Relaxed structures from a DFT study of CCHCHCCCHO adsorbed on Ir(211)

They can include metastable forms and reference structures, such as a clean host or a free molecule. Learned potentials proposed many of the starting structures, and made any amorphous part.

A slab (C6H3Ir72O), relaxed in rev-vdW-DF2 with the first 36 atoms held:
82
Lattice="10.5678 0 0 -2.1136 10.3543 0 0 0 25" pbc="T T F"
Ir 9.511 0.863 6
Ir 7.397 2.589 6
Ir 5.284 4.314 6
Ir 3.17 6.04 6
Ir 1.057 7.766 6
Ir -1.057 9.492 6
Ir 3.523 0 6.788
Ir 1.409 1.726 6.788
Ir -0.705 3.451 6.788
Ir 7.75 5.177 6.788
Ir 5.636 6.903 6.788
Ir 3.523 8.629 6.788
Ir 5.988 0.863 7.575
Ir 3.875 2.589 7.575
Ir 1.761 4.314 7.575
Ir -0.352 6.04 7.575
Ir 8.102 7.766 7.575
Ir 5.988 9.492 7.575
Ir 0 0 8.363
Ir 8.454 1.726 8.363
Ir 6.341 3.451 8.363
Ir 4.227 5.177 8.363
Ir 2.114 6.903 8.363
Ir 0 8.629 8.363
Ir 2.466 0.863 9.151
Ir 0.352 2.589 9.151
Ir 8.806 4.314 9.151
Ir 6.693 6.04 9.151
Ir 4.579 7.766 9.151
Ir 2.466 9.492 9.151
Ir 7.045 0 9.938
Ir 4.932 1.726 9.938
Ir 2.818 3.451 9.938
Ir 0.705 5.177 9.938
Ir -1.409 6.903 9.938
Ir 7.045 8.629 9.938
Ir 9.487 0.838 10.721
Ir 7.381 2.564 10.719
Ir 5.268 4.293 10.717
Ir 3.154 6.023 10.721
Ir 1.048 7.752 10.711
Ir -1.073 9.478 10.71
Ir 1.388 1.713 11.466
Ir 9.845 3.43 11.457
Ir 7.734 5.156 11.455
Ir 5.615 6.876 11.463
Ir 3.509 8.608 11.472
Ir 1.387 10.34 11.464
Ir -0.319 6.039 12.237
Ir 5.992 0.872 12.267
Ir 3.874 2.616 12.273
Ir 1.751 4.329 12.273
Ir 8.102 7.799 12.263
Ir 6.017 9.472 12.314
Ir 0.012 0.01 13.133
Ir 6.342 3.461 13.136
Ir 4.221 5.18 13.128
Ir 2.117 6.913 13.137
Ir 0.001 8.631 13.101
Ir 8.454 1.716 13.161
Ir 2.463 0.866 13.782
Ir 0.315 2.562 13.772
Ir 8.797 4.254 13.759
Ir 6.657 6.032 13.771
Ir 4.583 7.77 13.798
Ir 2.45 9.491 13.786
Ir 9.064 6.76 14.425
Ir 4.867 1.667 14.51
Ir 4.847 10.314 14.514
Ir 2.748 3.418 14.594
Ir 7.057 8.584 14.596
Ir 0.654 5.24 14.69
C 2.097 4.573 15.96
C -0.902 7.112 16.256
C 0.231 6.302 16.416
O 7.859 8.652 16.518
C 8.889 8.037 16.991
C 2.144 5.149 17.242
C 1.131 6.073 17.487
H 2.915 4.889 17.971
H -1.446 8.278 18.042
H 1.029 6.587 18.448

A slab (C6H3Ir72O), relaxed in rev-vdW-DF2 with the first 36 atoms held:
82
Lattice="10.5678 0 0 -2.1136 10.3543 0 0 0 25" pbc="T T F"
Ir 9.511 0.863 6
Ir 7.397 2.589 6
Ir 5.284 4.314 6
Ir 3.17 6.04 6
Ir 1.057 7.766 6
Ir -1.057 9.492 6
Ir 3.523 0 6.788
Ir 1.409 1.726 6.788
Ir -0.705 3.451 6.788
Ir 7.75 5.177 6.788
Ir 5.636 6.903 6.788
Ir 3.523 8.629 6.788
Ir 5.988 0.863 7.575
Ir 3.875 2.589 7.575
Ir 1.761 4.314 7.575
Ir -0.352 6.04 7.575
Ir 8.102 7.766 7.575
Ir 5.988 9.492 7.575
Ir 0 0 8.363
Ir 8.454 1.726 8.363
Ir 6.341 3.451 8.363
Ir 4.227 5.177 8.363
Ir 2.114 6.903 8.363
Ir 0 8.629 8.363
Ir 2.466 0.863 9.151
Ir 0.352 2.589 9.151
Ir 8.806 4.314 9.151
Ir 6.693 6.04 9.151
Ir 4.579 7.766 9.151
Ir 2.466 9.492 9.151
Ir 7.045 0 9.938
Ir 4.932 1.726 9.938
Ir 2.818 3.451 9.938
Ir 0.705 5.177 9.938
Ir -1.409 6.903 9.938
Ir 7.045 8.629 9.938
Ir 9.496 0.838 10.712
Ir 7.399 2.561 10.686
Ir 5.276 4.294 10.707
Ir 3.155 6.016 10.696
Ir 1.042 7.755 10.705
Ir -1.055 9.492 10.693
Ir 1.39 1.711 11.463
Ir 9.846 3.423 11.457
Ir 7.732 5.159 11.465
Ir 5.615 6.86 11.481
Ir 3.488 8.596 11.478
Ir 1.401 10.33 11.49
Ir 1.766 4.324 12.245
Ir -0.36 6.051 12.246
Ir 8.113 7.786 12.237
Ir 5.958 0.866 12.289
Ir 3.857 2.581 12.252
Ir 5.996 9.499 12.251
Ir 0.004 0.001 13.121
Ir 8.454 1.744 13.113
Ir 6.366 3.413 13.1
Ir 2.136 6.932 13.134
Ir -0.017 8.623 13.091
Ir 4.226 5.217 13.328
Ir 2.439 0.823 13.783
Ir 0.319 2.574 13.785
Ir 8.845 4.296 13.794
Ir 4.62 7.859 13.799
Ir 6.734 6.034 13.927
Ir 2.454 9.495 13.902
Ir 0.626 5.148 14.525
Ir 9.115 6.848 14.495
Ir 7.019 8.579 14.501
Ir 4.924 10.341 14.512
Ir 4.88 1.741 14.568
Ir 2.669 3.304 14.582
C 5.671 4.476 14.631
C 2.293 6.368 15.123
C 3.267 5.284 15.162
C 5.104 3.784 15.786
O 2.027 8.634 15.881
C 3.79 4.349 16.131
C 2.127 7.402 16.12
H 5.769 3.447 16.59
H 3.386 4.26 17.144
H 2.069 7.108 17.185

A slab (C6H3Ir72O), relaxed in rev-vdW-DF2 with the first 36 atoms held:
82
Lattice="10.5678 0 0 -2.1136 10.3543 0 0 0 25" pbc="T T F"
Ir 9.511 0.863 6
Ir 7.397 2.589 6
Ir 5.284 4.314 6
Ir 3.17 6.04 6
Ir 1.057 7.766 6
Ir -1.057 9.492 6
Ir 3.523 0 6.788
Ir 1.409 1.726 6.788
Ir -0.705 3.451 6.788
Ir 7.75 5.177 6.788
Ir 5.636 6.903 6.788
Ir 3.523 8.629 6.788
Ir 5.988 0.863 7.575
Ir 3.875 2.589 7.575
Ir 1.761 4.314 7.575
Ir -0.352 6.04 7.575
Ir 8.102 7.766 7.575
Ir 5.988 9.492 7.575
Ir 0 0 8.363
Ir 8.454 1.726 8.363
Ir 6.341 3.451 8.363
Ir 4.227 5.177 8.363
Ir 2.114 6.903 8.363
Ir 0 8.629 8.363
Ir 2.466 0.863 9.151
Ir 0.352 2.589 9.151
Ir 8.806 4.314 9.151
Ir 6.693 6.04 9.151
Ir 4.579 7.766 9.151
Ir 2.466 9.492 9.151
Ir 7.045 0 9.938
Ir 4.932 1.726 9.938
Ir 2.818 3.451 9.938
Ir 0.705 5.177 9.938
Ir -1.409 6.903 9.938
Ir 7.045 8.629 9.938
Ir 9.503 0.846 10.716
Ir 7.384 2.579 10.715
Ir 5.273 4.3 10.721
Ir 3.159 6.018 10.718
Ir 1.037 7.746 10.719
Ir -1.077 9.466 10.725
Ir 3.507 8.608 11.442
Ir 1.403 1.695 11.482
Ir 9.852 3.431 11.454
Ir 7.734 5.167 11.463
Ir 5.625 6.879 11.455
Ir 1.384 10.344 11.471
Ir 5.967 0.894 12.233
Ir 3.89 2.595 12.271
Ir 1.779 4.301 12.257
Ir -0.355 6.054 12.262
Ir 8.074 7.797 12.334
Ir 6.027 9.491 12.257
Ir 8.455 1.723 13.111
Ir 6.344 3.465 13.139
Ir 2.119 6.89 13.135
Ir 0.015 0.009 13.155
Ir 4.23 5.162 13.157
Ir -0.008 8.632 13.159
Ir 2.446 9.418 13.739
Ir 0.307 2.594 13.771
Ir 8.808 4.303 13.783
Ir 6.692 6.032 13.796
Ir 4.566 7.738 13.752
Ir 2.451 0.81 13.875
Ir 4.852 10.27 14.425
Ir 0.661 5.112 14.503
Ir 9.126 6.812 14.52
Ir 4.996 1.638 14.621
Ir 2.751 3.421 14.579
Ir 6.964 8.601 14.621
C 3.214 1.757 15.596
C 6.752 0.14 16.364
C 5.529 0.835 16.451
O 6.554 9.094 16.631
C 3.233 1.273 16.945
C 5.604 9.806 17.138
C 4.459 0.806 17.393
H 2.326 1.254 17.555
H 5.614 9.861 18.239
H 4.582 0.372 18.39

A slab (C6H3Ir72O), relaxed in rev-vdW-DF2 with the first 36 atoms held:
82
Lattice="10.5678 0 0 -2.1136 10.3543 0 0 0 25" pbc="T T F"
Ir 9.511 0.863 6
Ir 7.397 2.589 6
Ir 5.284 4.314 6
Ir 3.17 6.04 6
Ir 1.057 7.766 6
Ir -1.057 9.492 6
Ir 3.523 0 6.788
Ir 1.409 1.726 6.788
Ir -0.705 3.451 6.788
Ir 7.75 5.177 6.788
Ir 5.636 6.903 6.788
Ir 3.523 8.629 6.788
Ir 5.988 0.863 7.575
Ir 3.875 2.589 7.575
Ir 1.761 4.314 7.575
Ir -0.352 6.04 7.575
Ir 8.102 7.766 7.575
Ir 5.988 9.492 7.575
Ir 0 0 8.363
Ir 8.454 1.726 8.363
Ir 6.341 3.451 8.363
Ir 4.227 5.177 8.363
Ir 2.114 6.903 8.363
Ir 0 8.629 8.363
Ir 2.466 0.863 9.151
Ir 0.352 2.589 9.151
Ir 8.806 4.314 9.151
Ir 6.693 6.04 9.151
Ir 4.579 7.766 9.151
Ir 2.466 9.492 9.151
Ir 7.045 0 9.938
Ir 4.932 1.726 9.938
Ir 2.818 3.451 9.938
Ir 0.705 5.177 9.938
Ir -1.409 6.903 9.938
Ir 7.045 8.629 9.938
Ir 9.486 0.843 10.71
Ir 7.39 2.581 10.697
Ir 5.269 4.299 10.704
Ir 3.154 6.017 10.714
Ir 1.047 7.751 10.711
Ir -1.084 9.479 10.689
Ir 1.384 1.706 11.455
Ir 9.849 3.425 11.455
Ir 7.735 5.155 11.461
Ir 5.614 6.869 11.467
Ir 3.49 8.599 11.49
Ir 1.395 10.332 11.462
Ir 3.885 2.588 12.248
Ir 1.76 4.319 12.243
Ir 5.975 0.888 12.283
Ir -0.351 6.025 12.251
Ir 8.13 7.765 12.262
Ir 5.988 9.503 12.252
Ir 8.435 1.72 13.122
Ir 6.345 3.461 13.067
Ir -0.016 8.627 13.117
Ir -2.091 10.347 13.109
Ir 4.302 5.207 13.186
Ir 2.19 6.896 13.349
Ir 2.43 0.841 13.765
Ir 0.276 2.54 13.77
Ir 8.776 4.283 13.777
Ir 6.756 6.057 13.807
Ir 4.682 7.799 13.81
Ir 2.461 9.561 13.94
Ir 7.043 8.601 14.507
Ir 4.918 10.3 14.509
Ir 4.903 1.759 14.57
Ir 2.633 3.24 14.554
Ir 0.577 5.006 14.591
Ir 9.161 6.85 14.554
C 1.177 8.156 14.649
C 3.62 5.045 15.108
C 2.463 5.933 15.16
C 0.669 7.462 15.82
O 5.068 3.228 16.006
C 3.973 4.008 16.072
C 1.458 6.277 16.143
H 0.156 8.014 16.615
H 3.516 4.055 17.074
H 1.448 5.852 17.151

A slab (C6H3Ir72O), relaxed in rev-vdW-DF2 with the first 36 atoms held:
82
Lattice="10.5678 0 0 -2.1136 10.3543 0 0 0 25" pbc="T T F"
Ir 9.511 0.863 6
Ir 7.397 2.589 6
Ir 5.284 4.314 6
Ir 3.17 6.04 6
Ir 1.057 7.766 6
Ir -1.057 9.492 6
Ir 3.523 0 6.788
Ir 1.409 1.726 6.788
Ir -0.705 3.451 6.788
Ir 7.75 5.177 6.788
Ir 5.636 6.903 6.788
Ir 3.523 8.629 6.788
Ir 5.988 0.863 7.575
Ir 3.875 2.589 7.575
Ir 1.761 4.314 7.575
Ir -0.352 6.04 7.575
Ir 8.102 7.766 7.575
Ir 5.988 9.492 7.575
Ir 0 0 8.363
Ir 8.454 1.726 8.363
Ir 6.341 3.451 8.363
Ir 4.227 5.177 8.363
Ir 2.114 6.903 8.363
Ir 0 8.629 8.363
Ir 2.466 0.863 9.151
Ir 0.352 2.589 9.151
Ir 8.806 4.314 9.151
Ir 6.693 6.04 9.151
Ir 4.579 7.766 9.151
Ir 2.466 9.492 9.151
Ir 7.045 0 9.938
Ir 4.932 1.726 9.938
Ir 2.818 3.451 9.938
Ir 0.705 5.177 9.938
Ir -1.409 6.903 9.938
Ir 7.045 8.629 9.938
Ir 9.496 0.85 10.726
Ir 7.375 2.576 10.721
Ir 5.28 4.297 10.7
Ir 3.157 6.033 10.709
Ir 1.039 7.752 10.713
Ir -1.068 9.477 10.714
Ir 1.395 1.71 11.45
Ir 9.837 3.434 11.461
Ir 7.706 5.141 11.499
Ir 5.621 6.875 11.478
Ir 3.513 8.607 11.479
Ir 1.395 10.334 11.458
Ir 3.88 2.59 12.221
Ir 8.1 7.769 12.245
Ir 6.008 0.853 12.271
Ir 1.774 4.314 12.26
Ir -0.354 6.041 12.255
Ir 5.985 9.506 12.259
Ir 4.205 5.186 13.023
Ir -0.003 0.03 13.143
Ir 8.438 1.755 13.135
Ir 2.106 6.882 13.126
Ir -0.012 8.648 13.152
Ir 6.303 3.505 13.379
Ir 2.432 0.84 13.77
Ir 0.351 2.585 13.781
Ir 8.815 4.307 13.801
Ir 2.426 9.415 13.767
Ir 6.71 6.069 13.904
Ir 4.529 7.773 13.904
Ir 6.965 0.005 14.541
Ir 4.833 1.593 14.498
Ir 2.836 3.441 14.542
Ir 0.663 5.107 14.5
Ir -1.396 6.855 14.504
Ir 7.061 8.634 14.498
C 5.032 3.491 14.991
C 5.647 6.413 15.626
C 5.642 7.827 15.778
C 4.756 4.174 16.212
C 4.995 5.513 16.487
O 4.837 9.89 16.579
C 5.24 8.708 16.825
H 4.357 3.552 17.021
H 4.624 5.903 17.442
H 5.299 8.415 17.887
